Relaxed structures from a DFT study of a vacancy of O in GeO2 (P3121)

They can include metastable forms, forms that only their symmetry keeps from distorting, and reference structures, such as a clean host or a free molecule. Many lattices were held, and may come from another functional. Learned potentials proposed many of the starting structures, and made any amorphous part.

A supercell with the defect (42 Ge and 83 O atoms), relaxed in r2SCAN:
125
Lattice="-2.4936 4.3191 -11.3491 12.4682 -4.3191 0 -9.9746 -8.6383 0" pbc="T T T"
Ge -1.125 -1.94 -11.333
Ge 3.867 -1.945 -11.339
Ge 1.422 2.344 -11.285
Ge -3.613 2.375 -11.341
O -9.245 -4.735 -10.878
O -4.233 -4.695 -10.859
O -6.849 -0.467 -10.925
O 0.798 -4.722 -10.838
O -1.761 -0.385 -10.843
O 3.254 -0.387 -10.819
O 8.221 -0.391 -10.845
O 1.191 -7.351 -9.967
O -3.776 -7.312 -9.963
O -6.359 -3.059 -10.025
O 3.688 -3.007 -9.952
O -3.799 1.316 -9.953
O -1.244 -3.004 -9.943
O 1.249 1.321 -9.88
Ge 4.709 -4.353 -9.489
Ge -10.228 -4.338 -9.466
Ge -5.273 -4.323 -9.493
Ge 7.221 0 -9.453
Ge -0.201 -4.318 -9.446
Ge -2.757 0.005 -9.447
Ge 2.275 -0.019 -9.408
O -6.271 -5.67 -8.986
O -1.25 -5.63 -8.954
O 3.661 -5.649 -8.956
O -3.783 -1.33 -8.975
O 1.222 -1.326 -8.928
O 6.167 -1.3 -8.943
O -1.269 2.974 -8.948
O -1.743 -8.247 -8.072
O -9.217 -3.95 -8.084
O -4.298 -3.923 -8.087
O 0.799 -3.933 -8.052
O 5.735 -3.948 -8.121
O -1.747 0.377 -8.059
O 3.267 0.375 -8.014
Ge -6.096 -6.685 -7.563
Ge -1.11 -6.697 -7.567
Ge 3.852 -6.708 -7.567
Ge -3.643 -2.383 -7.579
Ge 6.328 -2.392 -7.575
Ge 1.376 -2.367 -7.52
Ge -1.116 1.929 -7.544
O -4.434 -6.91 -7.066
O 0.544 -6.943 -7.053
O -6.952 -2.607 -7.073
O -1.989 -2.64 -7.06
O 7.994 -2.638 -7.086
O 3.029 -2.513 -6.975
O 0.533 1.684 -7.018
O 0.509 -10.347 -6.18
O -6.94 -5.977 -6.199
O -1.941 -6.013 -6.177
O 3.028 -6.032 -6.171
O -4.466 -1.689 -6.191
O 0.504 -1.693 -6.157
O 5.538 -1.728 -6.153
Ge 1.368 -6.252 -5.664
Ge 6.347 -6.254 -5.678
Ge -8.583 -6.248 -5.655
Ge -3.602 -6.236 -5.676
Ge 8.821 -1.956 -5.697
Ge -1.163 -1.926 -5.685
Ge 3.886 -1.867 -5.582
O -1.784 -9.039 -5.204
O 3.23 -9.011 -5.184
O -4.224 -4.681 -5.172
O 0.747 -4.69 -5.179
O 5.716 -4.698 -5.179
O -1.802 -0.375 -5.193
O 3.422 -0.287 -4.983
O -8.703 -7.297 -4.262
O -3.77 -7.298 -4.286
O 1.203 -7.306 -4.268
O -6.271 -2.987 -4.282
O -1.283 -2.961 -4.27
O 8.645 -2.999 -4.29
O 3.705 -2.978 -4.232
Ge -2.754 -8.637 -3.8
Ge 2.237 -8.634 -3.786
Ge -5.237 -4.311 -3.781
Ge -0.236 -4.275 -3.782
Ge 4.737 -4.313 -3.773
Ge 9.68 -4.318 -3.789
Ge 2.466 0.232 -3.574
O 1.207 -9.961 -3.296
O -6.291 -5.614 -3.31
O -1.261 -5.591 -3.262
O 3.703 -5.633 -3.276
O 8.663 -5.644 -3.272
O 6.159 -1.282 -3.248
O 1.429 -1.104 -3.087
O -1.711 -8.254 -2.443
O 3.231 -8.252 -2.388
O -4.226 -3.943 -2.394
O 5.761 -3.933 -2.394
O 10.694 -3.936 -2.407
O 0.808 -3.842 -2.441
Ge -6.24 -6.863 -2.051
Ge 1.358 -11.025 -1.909
Ge -1.146 -6.69 -1.899
Ge 3.862 -6.697 -1.888
Ge -3.61 -2.387 -1.886
Ge 6.375 -2.377 -1.887
Ge 1.44 -2.33 -1.842
O -4.577 -7.096 -1.478
O 3.009 -11.289 -1.396
O 0.498 -6.926 -1.351
O 5.522 -6.926 -1.384
O -1.945 -2.609 -1.392
O 8.038 -2.604 -1.4
O 3.081 -2.653 -1.322
O -6.969 -6.168 -0.589
O -2.094 -6.065 -0.566
O -4.417 -10.349 -0.479
O 0.549 -10.338 -0.509
O 3.022 -6.019 -0.503
O 8.024 -6.044 -0.487
O 0.551 -1.717 -0.457
Ge -3.76 -6.35 -0.102
Ge -1.109 -10.57 -0.002
Ge 3.855 -10.614 -0.011
